Relaxed crystal structures

Ca2Co2Si (C2/c), relaxed in r2SCAN:
{"group": "C2/c", "cell": {"a": 8.882, "b": 5.737, "c": 7.471, "beta": 100.7}, "sites": [["Ca", "8f", 0.1514, 0.121, 0.1506], ["Co", "8f", 0.1285, 0.3651, 0.5046], ["Si", "4e", 0, 0.5819, 0.25]]}

Ca2Co2Si (C2/c), no spin, relaxed in r2SCAN:
{"group": "C2/c", "cell": {"a": 9.059, "b": 5.684, "c": 7.124, "beta": 100.85}, "sites": [["Ca", "8f", 0.1482, 0.1268, 0.1442], ["Co", "8f", 0.1316, 0.3609, 0.507], ["Si", "4e", 0, 0.577, 0.25]]}

Ca2IrSi2 (C2/m), relaxed in r2SCAN:
{"group": "C2/m", "cell": {"a": 10.919, "b": 4.253, "c": 10.206, "beta": 120.23}, "sites": [["Ca", "4i", -0.0096, 0, 0.3214], ["Ca", "4i", 0.1859, 0, 0.1066], ["Ir", "4i", 0.2746, 0, 0.6256], ["Si", "4i", 0.3449, 0, 0.4386], ["Si", "4i", 0.5013, 0, 0.1223]]}

Ca2Rh2Bi (C2/c), relaxed in r2SCAN:
{"group": "C2/c", "cell": {"a": 10.094, "b": 5.697, "c": 8.125, "beta": 103.6}, "sites": [["Ca", "8f", 0.1478, 0.1504, 0.1484], ["Rh", "8f", 0.1383, 0.3586, 0.4993], ["Bi", "4e", 0, 0.6422, 0.25]]}

Ca2RhSi2 (C2/m), relaxed in r2SCAN:
{"group": "C2/m", "cell": {"a": 10.837, "b": 4.269, "c": 10.256, "beta": 119.94}, "sites": [["Ca", "4i", -0.0073, 0, 0.3217], ["Ca", "4i", 0.1869, 0, 0.1068], ["Rh", "4i", 0.273, 0, 0.6215], ["Si", "4i", 0.3464, 0, 0.4389], ["Si", "4i", 0.5001, 0, 0.1202]]}

Ca2Pd2Bi (C2/c), relaxed in r2SCAN:
{"group": "C2/c", "cell": {"a": 10.125, "b": 5.685, "c": 8.383, "beta": 104.25}, "sites": [["Ca", "8f", 0.1507, 0.1581, 0.151], ["Pd", "8f", 0.1341, 0.3709, 0.4899], ["Bi", "4e", 0, 0.6863, 0.25]]}

Ca2Pt2Bi (C2/c), relaxed in r2SCAN:
{"group": "C2/c", "cell": {"a": 10.091, "b": 5.651, "c": 8.386, "beta": 104.33}, "sites": [["Ca", "8f", 0.151, 0.1565, 0.1519], ["Pt", "8f", 0.137, 0.3708, 0.4883], ["Bi", "4e", 0, 0.6836, 0.25]]}

Ca2IrSi2 (Immm), relaxed in r2SCAN:
{"group": "Immm", "cell": {"a": 4.15, "b": 5.105, "c": 9.314}, "sites": [["Ca", "4j", 0.5, 0, 0.3003], ["Si", "4h", 0, 0.2442, 0.5], ["Ir", "2a", 0, 0, 0]]}

Ca2IrSi2 (C2/c), relaxed in r2SCAN:
{"group": "C2/c", "cell": {"a": 9.219, "b": 5.672, "c": 7.87, "beta": 100.93}, "sites": [["Ca", "8f", 0.1512, 0.1171, 0.159], ["Si", "8f", 0.1229, 0.3775, 0.5046], ["Ir", "4e", 0, 0.5893, 0.25]]}

Ca2OsSi2 (Immm), relaxed in r2SCAN:
{"group": "Immm", "cell": {"a": 4.196, "b": 5.148, "c": 9.268}, "sites": [["Ca", "4j", 0.5, 0, 0.3038], ["Si", "4h", 0, 0.254, 0.5], ["Os", "2a", 0, 0, 0]]}
